Relaxed point defects in Cd8TeS15 (R3)

Each is one defect in a periodic cell, named by the atoms that it adds and removes. Nearby atoms may have rearranged, and its site needn't be the most stable one. Unless it was free, the lattice is the bulk crystal's, which may come from another functional.

One interstitial S atom (Cd32S61Te4, charge -3, atomic moments summing to 0.7 μB), loosely relaxed in r2SCAN+rVV10:
97
Lattice="0 10.4287 7.3332 9.0315 -5.2143 7.3332 9.0315 5.2143 -7.3332" pbc="T T T"
Te 8.935 5.21 -6.189
S 10.459 6.977 -3.353
S 9.861 3.139 -3.303
S 6.776 5.571 -3.322
S 13.551 2.613 -2.584
S 9.021 10.468 -2.597
Cd 13.443 5.223 -1.893
Cd 11.211 1.383 -1.847
Cd 9.088 5.269 -1.835
Cd 6.726 1.558 -1.655
S 4.49 2.783 -1.551
S 8.199 7.383 -0.473
S 11.273 4.945 -0.311
S 7.779 3.549 -0.246
S 9.883 8.441 0.082
S 6.824 10.824 0.241
S 14.358 0.613 0.296
S 11.267 2.965 0.316
S 14.903 4.44 0.317
S 10.4 12.211 0.405
S 5.396 0.275 0.495
S 1.973 3.04 0.472
S 6.157 4.59 0.499
Te 9.039 -0.117 1.09
Te 13.406 7.738 1.168
Cd 4.476 2.656 1.304
Te 4.724 7.977 1.271
Cd 2.319 -1.307 1.901
Cd 9.018 2.56 1.915
Cd 13.454 2.694 1.855
Cd 17.932 2.791 1.944
Cd 15.862 6.464 1.871
Cd 2.298 6.553 1.901
Cd 8.953 10.484 1.895
Cd 7.049 6.39 2.013
Cd 10.739 6.935 2.042
S 9.216 4.991 2.731
S 8.322 8.297 3.051
S 3.148 0.886 3.224
S 3.732 4.623 3.196
S 12.13 0.811 3.3
S 6.685 2.235 3.253
S 15.727 2.307 3.306
S 12.649 4.812 3.279
S 11.335 10.204 3.337
S 8.151 12.579 3.384
S 5.638 8.61 3.919
S 5.472 10.574 3.896
S 9.876 -2.071 3.958
S 10.438 1.746 4.047
S 14.389 5.659 4.04
S 15.052 9.677 4.034
S 6.754 0.32 4.055
S 5.346 5.571 4.089
S 2.196 8.208 4.058
S 11.466 8.308 4.165
S 9.059 5.114 4.786
Cd 2.289 3.898 5.283
Cd 11.437 -3.766 5.373
Cd 6.794 3.808 5.434
Cd 11.346 3.807 5.436
Cd 6.843 -3.881 5.542
Cd 9.002 -0.023 5.51
Cd 13.491 0.02 5.467
Cd 15.742 3.875 5.486
Cd 8.924 7.811 5.457
Cd 13.703 7.864 5.463
Cd 4.312 7.705 5.869
S 8.898 10.452 6.027
S 13.517 2.547 6.129
S 4.503 2.602 6.104
S 12.025 6.07 6.696
S 12.748 10.061 6.779
S 15.892 7.557 6.874
S 7.569 -1.755 6.979
S 8.183 2.121 6.999
S 6.747 7.413 7.029
S 11.132 -0.234 7.087
S 3.003 5.907 7.059
S 3.632 9.927 7.06
S 10.38 7 7.544
S 9.892 3.089 7.676
S 6.792 5.451 7.694
Cd 13.465 5.657 8.797
Cd 11.519 9.11 8.941
Cd 9.056 5.204 9.126
Cd 4.581 5.26 9.237
Cd 15.521 9.077 9.168
Cd 6.673 8.951 9.313
S 13.443 7.943 9.83
S 9.046 0.116 10.002
S 4.465 7.781 10.016
S 7.649 3.435 10.614
S 11.215 4.922 10.647
S 8.207 7.287 10.681
Cd 9.058 2.664 12.808
S 9.146 5.293 13.42

Cd in place of one Te atom (Cd33S60Te3, charge +2), relaxed in r2SCAN+rVV10:
96
Lattice="0 10.4287 7.3332 9.0315 -5.2143 7.3332 9.0315 5.2143 -7.3332" pbc="T T T"
Cd 9.038 5.212 -5.293
S 9.816 3.248 -3.613
S 6.95 5.523 -3.612
S 10.348 6.873 -3.606
S 4.472 2.597 -2.536
S 13.577 2.58 -2.538
S 9.039 10.473 -2.534
Cd 9.033 5.214 -1.729
S 7.636 3.407 -0.413
S 11.297 4.904 -0.413
S 8.167 7.331 -0.411
S 5.389 0.48 0.328
S 11.27 2.94 0.261
S 5.953 4.42 0.26
S 14.956 4.425 0.336
S 9.892 8.274 0.259
S 6.76 10.738 0.332
S 14.359 0.488 0.359
S 2.277 2.965 0.359
S 10.466 12.188 0.354
Te 9.019 0.033 1.082
Te 4.547 7.813 1.086
Te 13.53 7.802 1.086
Cd 4.577 2.621 1.787
Cd 13.512 2.654 1.792
Cd 9.019 10.364 1.783
Cd 9.066 2.746 1.878
Cd 6.881 6.426 1.869
Cd 11.163 6.465 1.874
S 9.035 5.215 2.677
S 3.103 0.738 3.158
S 15.873 2.318 3.164
S 8.126 12.588 3.156
S 12.17 0.817 3.285
S 6.765 2.303 3.31
S 3.652 4.699 3.283
S 12.684 4.709 3.316
S 7.645 8.631 3.309
S 11.275 10.134 3.282
S 6.767 0.344 4.002
S 10.484 1.782 4.023
S 5.337 5.672 4.017
S 14.384 5.68 4.01
S 11.285 8.19 4.018
S 5.954 9.616 4.007
S 9.864 -2.159 4.096
S 2.234 8.18 4.095
S 14.997 9.623 4.097
S 9.031 5.218 4.749
Cd 4.519 -0.014 5.445
Cd 15.818 3.914 5.449
Cd 6.765 11.748 5.439
Cd 9.021 0.026 5.467
Cd 13.453 -0.049 5.477
Cd 6.763 3.904 5.495
Cd 11.302 3.903 5.502
Cd 2.261 4.011 5.47
Cd 4.543 7.814 5.46
Cd 9.036 7.841 5.495
Cd 13.529 7.8 5.468
Cd 11.384 11.676 5.476
Cd 11.088 -3.972 5.636
Cd 0.046 8.017 5.633
Cd 15.955 11.595 5.635
S 13.593 2.549 6.02
S 4.45 2.592 6.018
S 9.064 10.5 6.014
S 7.597 -1.776 6.938
S 15.801 7.463 6.935
S 3.698 9.955 6.929
S 11.245 -0.297 6.99
S 8.184 2.124 6.974
S 3.154 6.048 6.985
S 12.133 6.03 6.973
S 6.773 7.496 6.967
S 12.696 9.891 6.992
S 9.872 3.121 7.664
S 6.805 5.537 7.66
S 10.425 6.993 7.663
Cd 2.62 8.893 9.042
Cd 9.056 -2.182 9.055
Cd 15.427 8.93 9.051
Cd 6.878 1.3 9.209
Cd 11.199 1.335 9.209
Cd 9.032 5.22 9.199
Cd 4.594 5.279 9.206
Cd 13.503 5.31 9.207
Cd 6.712 9.04 9.196
Cd 11.307 9.036 9.211
S 9.049 0.152 10.068
S 4.642 7.731 10.065
S 13.408 7.762 10.067
S 7.678 3.441 10.76
S 11.244 4.932 10.758
S 8.164 7.28 10.76
S 9.03 5.214 14.212

Cd in place of one Te atom (Cd33S60Te3, charge -2), relaxed in r2SCAN+rVV10:
96
Lattice="0 10.4287 7.3332 9.0315 -5.2143 7.3332 9.0315 5.2143 -7.3332" pbc="T T T"
Cd 9 5.003 -6.39
Cd 8.98 7.527 -5.409
Cd 11.443 3.831 -5.319
Cd 6.678 3.909 -5.331
S 9.811 3.12 -3.174
S 6.728 5.578 -3.22
S 10.522 7.055 -3.195
S 13.599 2.555 -2.562
S 9.062 10.43 -2.58
S 4.439 2.591 -2.547
Cd 6.718 1.274 -1.775
Cd 11.296 1.301 -1.828
Cd 9.035 5.276 -1.809
Cd 6.794 9.201 -1.801
S 7.617 3.454 -0.353
S 11.307 4.895 -0.365
S 8.19 7.392 -0.338
S 14.436 0.483 0.35
S 14.998 4.339 0.343
S 6.767 10.854 0.348
S 5.336 0.485 0.364
S 2.233 2.886 0.35
S 11.301 2.947 0.358
S 5.931 4.426 0.368
S 9.856 8.413 0.372
S 9.804 12.96 0.625
Te 9.047 0.012 1.128
Te 4.482 7.807 1.131
Te 13.61 7.751 1.126
Cd 9.125 10.711 1.74
Cd 4.504 2.613 1.794
Cd 13.549 2.593 1.839
Cd 11.164 6.534 1.827
Cd 9.021 2.748 1.863
Cd 6.908 6.546 1.877
Cd 4.583 10.545 1.86
S 9.058 5.23 2.669
S 3.1 0.8 3.344
S 12.144 0.806 3.327
S 6.753 2.279 3.317
S 3.725 4.694 3.278
S 12.686 4.711 3.301
S 7.669 8.749 3.283
S 11.305 10.158 3.29
S 15.752 2.296 3.391
S 8.097 12.596 3.501
S 14.951 9.578 3.913
S 9.856 -2.11 3.974
S 6.788 0.317 3.996
S 10.448 1.771 4.04
S 5.432 5.658 3.953
S 14.379 5.677 4.017
S 2.313 8.162 3.978
S 11.281 8.207 4.007
S 5.928 9.571 4.074
S 9.052 5.226 4.74
Cd 4.565 -0.069 5.504
Cd 9.009 -0.054 5.514
Cd 13.499 -0.008 5.545
Cd 6.758 3.927 5.502
Cd 11.317 3.894 5.488
Cd 9.036 7.845 5.451
Cd 13.536 7.839 5.452
Cd 2.431 3.991 5.556
Cd 4.482 7.678 5.584
S 4.597 2.491 6.066
S 13.581 2.611 6.07
S 9.043 10.434 6.072
S 8.191 2.101 6.928
S 3.196 5.96 6.9
S 12.156 6.03 6.934
S 6.82 7.483 6.936
S 7.657 -1.863 6.986
S 11.252 -0.366 6.991
S 15.665 7.586 6.978
S 3.642 9.922 7.011
S 12.722 9.952 6.991
S 10.457 6.989 7.646
S 9.889 3.052 7.653
S 6.893 5.54 7.661
Cd 4.481 5.331 8.944
Cd 6.654 9.063 9.148
Cd 6.962 1.146 9.188
Cd 11.119 1.197 9.224
Cd 9.073 5.184 9.2
Cd 11.4 9.028 9.175
S 9.047 -0.186 10.014
S 4.539 7.77 10.031
S 13.555 7.821 10.048
S 8.179 7.366 10.548
S 7.616 3.363 10.584
S 11.339 4.885 10.568
Cd 9.088 2.66 12.792
Cd 6.843 6.454 12.756
Cd 11.217 6.469 12.817
S 9.024 5.244 13.138

Cd in place of one Te atom (Cd33S60Te3, charge -4), relaxed in r2SCAN+rVV10:
96
Lattice="0 10.4287 7.3332 9.0315 -5.2143 7.3332 9.0315 5.2143 -7.3332" pbc="T T T"
Cd 9.082 5.204 -6.599
S 9.819 3.078 -3.116
S 6.8 5.609 -3.119
S 10.483 6.951 -3.125
S 13.595 2.501 -2.501
S 4.423 2.631 -2.514
S 9.098 10.508 -2.522
Cd 6.622 1.251 -1.737
Cd 13.651 5.101 -1.747
Cd 9.029 5.221 -1.713
Cd 6.809 9.292 -1.736
S 7.567 3.411 -0.308
S 11.311 4.854 -0.302
S 8.187 7.381 -0.294
S 5.284 0.456 0.404
S 11.385 2.911 0.42
S 5.853 4.33 0.416
S 15.012 4.345 0.389
S 9.844 8.402 0.42
S 6.791 10.834 0.399
S 9.731 13.14 0.748
S 15.602 0.667 0.785
S 1.806 1.874 0.771
Te 9.013 -0.015 1.142
Te 13.562 7.797 1.14
Te 4.503 7.853 1.138
Cd 13.759 2.429 1.824
Cd 4.237 2.52 1.805
Cd 9.007 2.726 1.841
Cd 9.105 10.707 1.802
Cd 17.844 2.788 1.897
Cd 6.864 6.479 1.858
Cd 11.18 6.452 1.852
Cd 6.715 14.091 1.916
Cd 2.502 -1.31 1.987
S 9.021 5.217 2.664
S 12.189 0.833 3.258
S 6.682 2.258 3.283
S 3.644 4.673 3.264
S 12.762 4.673 3.288
S 7.633 8.725 3.289
S 11.254 10.145 3.278
S 3.123 0.683 3.568
S 15.895 2.372 3.587
S 8.073 12.587 3.571
S 9.861 -2.058 3.897
S 10.525 1.876 3.934
S 2.331 8.133 3.89
S 14.922 9.566 3.908
S 5.369 5.605 3.951
S 11.194 8.182 3.952
S 6.841 0.336 4.058
S 14.354 5.761 4.061
S 5.896 9.556 4.072
S 9.023 5.218 4.735
Cd 11.158 -3.774 5.536
Cd 9.239 0.074 5.519
Cd 6.755 3.884 5.471
Cd 11.315 3.922 5.476
Cd 9.002 7.847 5.474
Cd 0.175 7.886 5.5
Cd 15.787 11.538 5.538
Cd 13.456 0.116 5.581
Cd 2.395 3.929 5.579
Cd 4.431 7.61 5.565
Cd 13.389 7.981 5.55
Cd 11.266 11.588 5.606
S 4.585 2.493 6.085
S 13.605 2.727 6.084
S 8.918 10.426 6.086
S 7.713 -1.67 6.906
S 11.337 -0.341 6.886
S 8.193 2.14 6.936
S 3.051 5.971 6.926
S 12.115 6.036 6.936
S 6.765 7.474 6.933
S 15.663 7.523 6.924
S 12.724 10.006 6.941
S 3.7 9.792 6.961
S 9.847 3.165 7.654
S 6.852 5.53 7.654
S 10.397 6.951 7.655
Cd 11.162 1.14 8.901
Cd 4.457 5.374 8.927
Cd 11.479 9.09 8.93
Cd 6.889 1.215 9.212
Cd 13.572 5.36 9.224
Cd 6.642 9.068 9.209
Cd 9.038 5.218 9.283
S 9.06 0.036 10.07
S 4.558 7.755 10.092
S 13.509 7.829 10.079
S 7.592 3.368 10.58
S 11.358 4.893 10.587
S 8.156 7.386 10.582
S 9.052 5.215 12.927

Cd in place of one Te atom (Cd33S60Te3, charge -1, atomic moments summing to 0.6 μB), relaxed in r2SCAN+rVV10:
96
Lattice="0 10.4287 7.3332 9.0315 -5.2143 7.3332 9.0315 5.2143 -7.3332" pbc="T T T"
Cd 9.05 4.978 -6.405
Cd 9.021 7.625 -5.431
Cd 6.691 3.94 -5.331
Cd 11.381 3.852 -5.275
S 9.84 3.094 -3.187
S 6.743 5.57 -3.224
S 10.488 7.038 -3.241
S 4.464 2.591 -2.556
S 13.597 2.575 -2.551
S 9.035 10.445 -2.589
Cd 6.74 1.289 -1.796
Cd 9.039 5.259 -1.814
Cd 6.788 9.165 -1.82
S 7.613 3.442 -0.359
S 11.307 4.892 -0.362
S 8.184 7.373 -0.346
S 14.441 0.487 0.346
S 2.235 2.866 0.342
S 6.789 10.838 0.341
S 5.32 0.498 0.36
S 11.299 2.943 0.356
S 14.998 4.333 0.354
S 5.927 4.417 0.361
S 9.865 8.368 0.365
S 10.154 12.629 0.475
Te 9.049 0.016 1.128
Te 4.495 7.805 1.123
Te 13.583 7.785 1.128
Cd 4.508 2.627 1.819
Cd 13.543 2.588 1.842
Cd 9.087 10.599 1.773
Cd 9.025 2.747 1.868
Cd 6.888 6.512 1.885
Cd 11.179 6.498 1.853
S 9.044 5.228 2.676
S 3.107 0.821 3.349
S 12.146 0.806 3.331
S 6.753 2.293 3.328
S 15.789 2.275 3.349
S 3.687 4.71 3.311
S 12.695 4.707 3.313
S 7.659 8.713 3.296
S 11.292 10.14 3.314
S 8.15 12.586 3.42
S 14.95 9.574 3.938
S 9.85 -2.111 3.984
S 6.77 0.333 4.013
S 10.45 1.771 4.042
S 5.385 5.688 3.997
S 14.39 5.677 4.02
S 2.296 8.171 3.979
S 11.294 8.188 4.027
S 5.938 9.604 4.05
S 9.039 5.223 4.749
Cd 4.561 -0.033 5.524
Cd 9.006 -0.044 5.509
Cd 13.492 -0.015 5.542
Cd 6.742 3.935 5.508
Cd 11.303 3.893 5.495
Cd 9.04 7.84 5.471
Cd 13.569 7.828 5.475
Cd 11.322 11.707 5.525
Cd 2.322 4.002 5.552
Cd 4.486 7.79 5.551
S 4.53 2.553 6.063
S 13.573 2.6 6.063
S 9.042 10.44 6.068
S 8.178 2.103 6.926
S 3.203 6.017 6.915
S 12.161 6.033 6.934
S 6.793 7.503 6.937
S 7.658 -1.874 6.999
S 11.236 -0.38 7.002
S 15.761 7.586 7.003
S 3.613 9.942 7.031
S 12.741 9.929 7
S 9.869 3.064 7.655
S 6.836 5.559 7.667
S 10.465 6.995 7.652
Cd 4.474 5.354 9.052
Cd 6.927 1.164 9.17
Cd 11.125 1.215 9.215
Cd 9.053 5.204 9.182
Cd 13.612 5.343 9.172
Cd 11.4 9.031 9.189
Cd 6.646 9.086 9.15
S 9.036 -0.144 10.005
S 4.523 7.807 10.042
S 13.57 7.831 10.038
S 7.604 3.376 10.562
S 11.332 4.889 10.556
S 8.172 7.369 10.555
Cd 9.034 2.67 12.764
Cd 6.839 6.456 12.754
Cd 11.231 6.463 12.781
S 9.03 5.229 13.147

Cd in place of one Te atom (Cd33S60Te3, charge -3, atomic moments summing to 0.5 μB), loosely relaxed in r2SCAN+rVV10:
96
Lattice="0 10.4287 7.3332 9.0315 -5.2143 7.3332 9.0315 5.2143 -7.3332" pbc="T T T"
Cd 8.985 4.992 -6.368
Cd 9.034 7.483 -5.394
Cd 6.715 3.968 -5.335
S 9.814 3.106 -3.174
S 10.549 7.055 -3.154
S 6.738 5.604 -3.144
S 4.431 2.595 -2.56
S 13.605 2.557 -2.561
S 9.071 10.431 -2.583
Cd 6.707 1.27 -1.785
Cd 11.268 1.313 -1.847
Cd 13.605 5.136 -1.81
Cd 9.048 5.261 -1.808
Cd 6.796 9.192 -1.816
S 11.307 4.893 -0.355
S 7.615 3.448 -0.347
S 8.202 7.379 -0.349
S 14.385 0.449 0.331
S 6.749 10.823 0.323
S 5.345 0.478 0.355
S 2.222 2.91 0.355
S 11.296 2.945 0.37
S 15.011 4.346 0.354
S 5.928 4.412 0.379
S 9.855 8.417 0.386
S 9.841 12.934 0.616
Te 9.039 0.007 1.129
Te 4.474 7.812 1.129
Te 13.617 7.758 1.146
Cd 9.108 10.72 1.728
Cd 4.487 2.604 1.791
Cd 13.576 2.561 1.809
Cd 11.173 6.529 1.821
Cd 9.018 2.744 1.86
Cd 6.908 6.543 1.855
Cd 4.578 10.561 1.856
Cd 2.386 -1.292 1.988
S 9.057 5.23 2.667
S 12.145 0.808 3.319
S 6.753 2.277 3.32
S 3.727 4.698 3.279
S 12.694 4.694 3.28
S 7.664 8.741 3.275
S 11.288 10.148 3.276
S 3.143 0.823 3.397
S 15.769 2.296 3.399
S 8.097 12.57 3.514
S 5.44 5.656 3.944
S 14.955 9.587 3.909
S 9.859 -2.11 3.968
S 6.794 0.316 4.005
S 10.449 1.772 4.032
S 14.364 5.684 4.019
S 2.302 8.164 3.977
S 11.27 8.197 3.994
S 5.918 9.557 4.065
S 9.046 5.227 4.739
Cd 9.02 -0.057 5.519
Cd 13.507 0.003 5.547
Cd 6.751 3.925 5.507
Cd 11.314 3.899 5.475
Cd 0.042 7.87 5.481
Cd 9.038 7.851 5.45
Cd 13.523 7.854 5.452
Cd 2.433 3.983 5.569
Cd 4.493 7.683 5.566
S 4.607 2.486 6.086
S 13.568 2.628 6.07
S 9.013 10.428 6.075
S 8.195 2.101 6.933
S 3.236 5.949 6.875
S 12.144 6.029 6.929
S 6.828 7.483 6.938
S 15.655 7.547 6.93
S 12.628 9.964 6.918
S 7.674 -1.861 7.008
S 11.276 -0.326 6.97
S 3.664 9.913 6.981
S 10.446 6.983 7.648
S 9.891 3.062 7.653
S 6.896 5.54 7.665
Cd 4.475 5.352 8.957
Cd 6.966 1.145 9.201
Cd 11.118 1.197 9.222
Cd 9.071 5.189 9.214
Cd 11.416 9.032 9.151
Cd 6.649 9.052 9.158
S 9.052 -0.198 10.011
S 4.506 7.798 10.026
S 13.578 7.841 10.034
S 7.618 3.367 10.585
S 11.34 4.892 10.574
S 8.171 7.362 10.571
Cd 6.836 6.436 12.814
Cd 11.205 6.478 12.848
S 9.026 5.236 13.143

Cd in place of one Te atom (Cd33S60Te3, charge -5, atomic moments summing to 0.6 μB), loosely relaxed in r2SCAN+rVV10:
96
Lattice="0 10.4287 7.3332 9.0315 -5.2143 7.3332 9.0315 5.2143 -7.3332" pbc="T T T"
Cd 9.063 5.222 -6.421
S 9.817 3.044 -3.096
S 6.776 5.614 -3.114
S 10.512 6.972 -3.1
S 13.585 2.502 -2.517
S 4.42 2.632 -2.522
S 9.1 10.509 -2.528
Cd 6.613 1.249 -1.74
Cd 13.658 5.097 -1.747
Cd 9.031 5.218 -1.749
Cd 6.819 9.292 -1.743
S 7.579 3.42 -0.312
S 11.308 4.855 -0.309
S 8.194 7.374 -0.306
S 5.306 0.426 0.399
S 11.376 2.91 0.407
S 5.868 4.344 0.413
S 15.033 4.377 0.387
S 9.857 8.381 0.415
S 6.752 10.831 0.394
S 15.466 0.707 0.742
S 9.708 13.027 0.738
S 1.93 1.939 0.755
Te 9.003 -0.028 1.146
Te 13.576 7.811 1.147
Te 4.491 7.869 1.148
Cd 13.744 2.402 1.764
Cd 4.258 2.536 1.781
Cd 9.016 2.723 1.832
Cd 11.192 6.441 1.844
Cd 6.863 6.488 1.842
Cd 9.112 10.693 1.757
Cd 17.892 2.704 1.926
Cd 6.776 14.153 1.93
Cd 2.412 -1.265 1.976
S 9.02 5.216 2.657
S 12.167 0.84 3.255
S 6.685 2.259 3.276
S 3.666 4.689 3.267
S 12.763 4.664 3.275
S 7.637 8.726 3.276
S 11.25 10.119 3.264
S 3.139 0.7 3.578
S 15.874 2.369 3.58
S 8.073 12.566 3.582
S 9.858 -2.068 3.901
S 10.498 1.877 3.934
S 2.321 8.145 3.899
S 11.203 8.156 3.945
S 14.932 9.574 3.915
S 5.391 5.626 3.951
S 6.84 0.336 4.051
S 14.351 5.755 4.054
S 5.897 9.552 4.058
S 9.028 5.215 4.728
Cd 9.211 0.079 5.524
Cd 6.756 3.893 5.461
Cd 11.326 3.909 5.465
Cd 9.007 7.844 5.46
Cd 0.177 7.892 5.529
Cd 13.393 7.963 5.545
Cd 15.8 11.559 5.541
Cd 11.153 -3.77 5.559
Cd 13.456 0.12 5.564
Cd 2.412 3.936 5.572
Cd 4.452 7.629 5.558
Cd 11.25 11.575 5.577
S 4.604 2.495 6.094
S 13.612 2.732 6.092
S 8.901 10.409 6.093
S 7.732 -1.662 6.927
S 11.33 -0.282 6.852
S 8.187 2.16 6.941
S 3.104 5.959 6.902
S 12.101 6.023 6.936
S 6.784 7.467 6.94
S 15.633 7.528 6.936
S 12.651 9.963 6.907
S 3.707 9.779 6.963
S 10.385 6.946 7.65
S 9.854 3.167 7.65
S 6.855 5.522 7.655
Cd 11.155 1.127 8.913
Cd 4.457 5.392 8.939
Cd 11.478 9.082 8.945
Cd 6.909 1.223 9.221
Cd 13.548 5.382 9.22
Cd 6.633 9.043 9.215
Cd 9.041 5.21 9.272
S 9.062 -0.008 10.059
S 4.506 7.785 10.072
S 13.545 7.853 10.066
S 7.611 3.375 10.608
S 11.339 4.91 10.611
S 8.152 7.366 10.601
S 9.052 5.22 13.072

Cd in place of one S atom (Cd33S59Te4, charge +2), loosely relaxed in r2SCAN+rVV10:
96
Lattice="0 10.4287 7.3332 9.0315 -5.2143 7.3332 9.0315 5.2143 -7.3332" pbc="T T T"
Te 9.032 5.216 -6.886
S 9.879 3.109 -3.388
S 6.797 5.533 -3.386
S 10.432 6.993 -3.388
S 4.703 2.698 -2.63
S 13.376 2.723 -2.627
S 9.019 10.221 -2.629
Cd 9.033 5.213 -1.884
Cd 11.21 1.315 -1.821
Cd 4.571 5.279 -1.822
Cd 11.323 9.046 -1.825
Cd 2.624 1.496 -1.723
Cd 15.455 1.525 -1.712
Cd 9.016 12.622 -1.726
S 7.659 3.433 -0.365
S 11.259 4.912 -0.364
S 8.178 7.297 -0.363
S 5.385 0.542 0.314
S 11.284 2.953 0.327
S 5.953 4.398 0.327
S 14.903 4.388 0.32
S 9.87 8.29 0.325
S 6.823 10.711 0.312
S 14.318 0.478 0.392
S 2.295 3.006 0.384
S 10.491 12.158 0.382
Te 9.018 -0.046 1.215
Te 13.591 7.833 1.212
Te 4.489 7.853 1.213
Cd 6.818 14.35 1.789
Cd 11.423 -1.358 1.929
Cd 6.556 -1.272 1.859
Cd 4.55 2.639 1.855
Cd 13.505 2.619 1.861
Cd 9.043 2.733 1.861
Cd 15.885 6.313 1.87
Cd 2.146 6.431 1.922
Cd 6.879 6.446 1.859
Cd 11.175 6.461 1.86
Cd 9.048 10.386 1.857
Cd 4.669 10.603 1.859
Cd 13.53 10.571 1.922
S 9.033 5.213 2.712
S 3.096 0.807 3.249
S 6.769 2.287 3.339
S 15.816 2.274 3.252
S 12.694 4.72 3.342
S 7.631 8.635 3.337
S 8.185 12.559 3.251
S 12.148 0.825 3.365
S 3.673 4.712 3.36
S 11.276 10.108 3.363
S 5.365 5.699 4.047
S 11.294 8.148 4.047
S 6.775 0.338 4.061
S 10.444 1.793 4.051
S 14.385 5.688 4.066
S 5.944 9.608 4.063
S 9.93 -2.154 4.161
S 2.203 8.12 4.157
S 14.962 9.678 4.161
S 9.03 5.216 4.785
Cd 4.474 0.088 5.484
Cd 9.04 0.053 5.545
Cd 15.752 3.823 5.482
Cd 6.783 3.92 5.499
Cd 11.277 3.914 5.502
Cd 4.551 7.786 5.539
Cd 9.038 7.809 5.498
Cd 13.499 7.804 5.543
Cd 6.877 11.724 5.484
S 4.551 2.627 6.141
S 13.51 2.622 6.141
S 9.043 10.387 6.143
S 7.594 -1.758 6.963
S 11.312 -0.271 6.985
S 8.156 2.129 7.027
S 3.142 5.98 6.984
S 12.141 6.005 7.027
S 6.789 7.514 7.022
S 15.789 7.453 6.956
S 3.716 9.949 6.958
S 12.642 9.934 6.991
S 9.882 3.06 7.71
S 6.747 5.556 7.711
S 10.47 7.028 7.713
Cd 9.035 5.214 8.941
Cd 9.024 -2.645 9.123
Cd 2.233 9.151 9.119
S 9.025 -0.074 9.973
S 13.62 7.848 9.972
S 4.463 7.865 9.975
S 7.684 3.521 10.853
S 11.163 4.896 10.857
S 8.234 7.232 10.857
Cd 9.023 5.217 12.36

Cd in place of one S atom (Cd33S59Te4, charge -2), loosely relaxed in r2SCAN+rVV10:
96
Lattice="0 10.4287 7.3332 9.0315 -5.2143 7.3332 9.0315 5.2143 -7.3332" pbc="T T T"
Te 9.007 5.214 -6.166
S 9.851 2.999 -3.35
S 6.732 5.576 -3.32
S 10.495 6.985 -3.31
S 13.538 2.598 -2.585
S 9.033 10.417 -2.56
S 4.429 2.749 -2.543
Cd 9.001 5.154 -1.963
Cd 9.051 13.021 -1.777
S 11.352 4.789 -0.638
S 8.241 7.313 -0.559
S 7.569 3.377 -0.517
S 11.387 2.901 0.196
S 9.931 8.254 0.168
S 5.939 4.373 0.289
S 14.973 4.405 0.336
S 5.308 0.49 0.385
S 14.398 0.488 0.363
S 2.288 2.951 0.355
S 6.738 10.708 0.371
S 10.409 12.09 0.379
Te 9.003 0.2 1.128
Te 13.558 7.843 1.122
Te 4.485 7.936 1.15
Cd 11.275 6.293 1.486
Cd 6.78 6.481 1.586
Cd 9.159 3.083 1.719
Cd 13.558 2.628 1.823
Cd 11.347 14.172 1.836
Cd 11.297 -1.26 1.9
Cd 4.551 2.586 1.874
Cd 2.194 6.438 1.947
Cd 13.457 10.605 1.867
Cd 6.681 14.199 1.872
Cd 8.89 10.101 1.952
Cd 4.442 10.666 2.109
Cd 9.121 5.499 2.921
S 8.197 7.886 3.128
S 3.129 0.788 3.273
S 12.132 0.88 3.325
S 6.819 2.344 3.313
S 15.788 2.312 3.305
S 3.688 4.695 3.316
S 12.644 4.725 3.312
S 11.278 10.026 3.319
S 8.188 12.407 3.271
S 6.83 0.381 4.004
S 10.415 1.824 3.998
S 5.373 5.718 3.974
S 14.354 5.683 4.013
S 11.452 8.088 4.03
S 5.787 9.78 4.025
S 9.848 -2.12 4.078
S 2.217 8.182 4.078
S 14.952 9.598 4.055
S 9.049 5.163 5.342
Cd 4.633 0.02 5.415
Cd 4.597 8.002 5.37
Cd 6.618 11.649 5.446
Cd 11.279 11.627 5.442
Cd 9.058 0.033 5.513
Cd 13.499 0.083 5.504
Cd 2.331 3.939 5.476
Cd 15.78 3.948 5.486
Cd 6.811 3.964 5.519
Cd 2.264 11.721 5.505
Cd 15.781 11.715 5.498
Cd 11.222 3.894 5.596
Cd 9.087 7.783 5.597
Cd 13.561 7.819 5.564
S 4.602 2.619 6.056
S 13.493 2.66 6.076
S 8.998 10.393 6.066
S 3.13 6.091 6.907
S 7.632 -1.789 6.964
S 11.278 -0.3 7.014
S 8.186 2.066 7.043
S 15.82 7.444 6.985
S 6.728 7.518 7.011
S 12.703 9.944 6.999
S 3.602 9.958 7.035
S 12.178 6.067 7.116
S 9.87 2.984 7.825
S 6.673 5.594 7.786
S 10.5 7.065 7.823
Cd 8.96 5.208 9.096
Cd 9.069 -2.472 9.2
Cd 6.879 1.233 9.237
Cd 6.718 9.083 9.174
S 9.032 -0.013 10.039
S 4.539 7.856 10.014
S 13.481 7.975 10.059
S 7.622 3.421 10.69
S 11.113 4.902 10.677
S 8.163 7.348 10.671
S 9.014 5.209 13.44
